Relaxed structures: In0.5Ga0.5As0.6875P0.3125/In0.25Ga0.75As on In0.25Al0.75As(001)

Each layer is strained to the substrate's lattice, and an alloy is one quasirandom cell.

Bulk In0.5Ga0.5As0.6875P0.3125, strained in its (001) plane (11 As, 8 Ga, 8 In and 5 P atoms), relaxed in r2SCAN+rVV10:
32
Lattice="8.1614 0 0 0 8.1614 0 0 0 11.6587" pbc="T T T"
In 0.04 4.162 0.721
In 0.041 8.075 0.739
Ga 4.041 4.126 0.765
In 4.05 8.131 0.776
As 6.022 4.205 2.183
As 2.14 4.096 2.303
As 6.131 8.041 2.301
As 2.04 8.156 2.42
Ga 2.076 2.079 3.732
In 6.092 2.071 3.694
Ga 6.036 6.092 3.736
Ga 2.115 6.091 3.756
As 8.149 6.025 5.024
As 0.094 2.136 5.143
P 4.082 6.119 5.136
As 3.989 2.026 5.251
Ga 8.147 4.122 6.533
Ga 4.093 4.159 6.515
In 0.03 8.12 6.582
Ga 4.05 8.064 6.562
P 6.118 4.103 7.793
As 2.041 4.198 7.904
P 6.005 8.144 7.899
P 2.154 8.035 8.008
In 6.07 2.077 9.328
In 2.086 2.027 9.372
Ga 2.039 6.127 9.412
In 6.128 6.09 9.382
P 0.107 6.129 10.771
As 8.147 2.029 10.889
As 3.981 6.028 10.895
As 4.09 2.146 11.015

A superlattice of the two layers (42 As, 29 Ga, 19 In and 6 P atoms), relaxed in r2SCAN:
96
Lattice="8.1614 0 0 0 8.1614 0 0 0 34.7452" pbc="T T T"
Ga 4.1 4.097 0.805
In 8.15 4.104 0.811
In 8.154 8.134 0.8
In 4.084 8.155 0.783
As 2.154 4.084 2.298
As 6.011 4.17 2.292
As 2.05 0.003 2.409
As 6.109 8.063 2.376
Ga 2.088 2.076 3.747
In 6.078 2.058 3.796
Ga 2.117 6.091 3.75
Ga 6.03 6.096 3.779
As 8.158 6.026 5.036
As 0.114 2.135 5.17
P 4.07 6.121 5.158
As 3.965 2.023 5.304
Ga 8.154 4.125 6.548
Ga 4.085 4.164 6.541
In 0.036 8.117 6.594
Ga 4.04 8.057 6.593
P 6.12 4.106 7.802
As 2.038 4.2 7.925
P 6.009 8.142 7.906
P 2.148 8.033 8.027
In 6.071 2.076 9.334
In 2.083 2.026 9.382
Ga 2.035 6.13 9.418
In 6.13 6.093 9.393
P 0.111 6.131 10.771
As 8.147 2.023 10.897
As 3.977 6.033 10.888
As 4.089 2.142 11.016
Ga 4.035 4.132 12.406
In 0.06 4.165 12.369
In 0.053 8.068 12.402
In 4.048 8.126 12.435
As 6.027 4.225 13.788
As 6.135 8.022 13.944
As 2.15 4.102 13.959
As 2.046 8.151 14.091
In 6.104 2.089 15.261
Ga 2.085 2.085 15.387
Ga 2.128 6.087 15.432
Ga 6.042 6.071 15.378
As 0.066 2.162 16.742
As 8.139 6.002 16.679
As 4.045 2.045 16.849
P 4.114 6.109 16.801
Ga 4.107 4.133 18.174
Ga 8.139 4.101 18.198
Ga 4.114 8.104 18.162
In 8.131 8.146 18.152
As 2.047 4.112 19.496
As 6.115 4.082 19.638
As 2.138 8.135 19.553
As 6.031 0.002 19.7
In 2.063 2.057 21.071
Ga 6.092 2.054 21.087
In 2.052 6.108 21.13
Ga 6.103 6.111 21.061
As 4.168 2.048 22.6
As 8.07 2.039 22.554
As 4.201 6.113 22.58
As 8.038 6.124 22.55
Ga 8.103 4.092 23.933
Ga 8.105 8.151 23.939
Ga 4.131 4.094 23.95
Ga 4.134 8.147 23.957
As 2.043 4.167 25.242
As 2.035 8.072 25.262
As 6.125 0.004 25.399
As 6.111 4.078 25.379
Ga 2.054 6.107 26.738
In 2.054 2.049 26.759
Ga 6.11 2.053 26.761
Ga 6.113 6.11 26.756
As 8.151 6.047 28.108
As 8.052 2.117 28.197
As 4.098 6.124 28.17
As 4.192 2.034 28.254
Ga 4.132 4.095 29.589
Ga 8.098 4.102 29.591
Ga 4.141 8.144 29.611
In 8.097 8.14 29.662
As 2.035 4.069 30.852
As 2.157 0.015 30.991
As 6.11 4.104 31.082
As 5.996 8.147 31.217
In 2.068 2.091 32.528
Ga 6.078 2.084 32.541
In 2.075 6.076 32.478
Ga 6.071 6.083 32.564
As 8.089 6.115 33.924
As 8.062 2.043 33.968
As 4.166 2.158 34.072
As 4.137 6.011 34.052
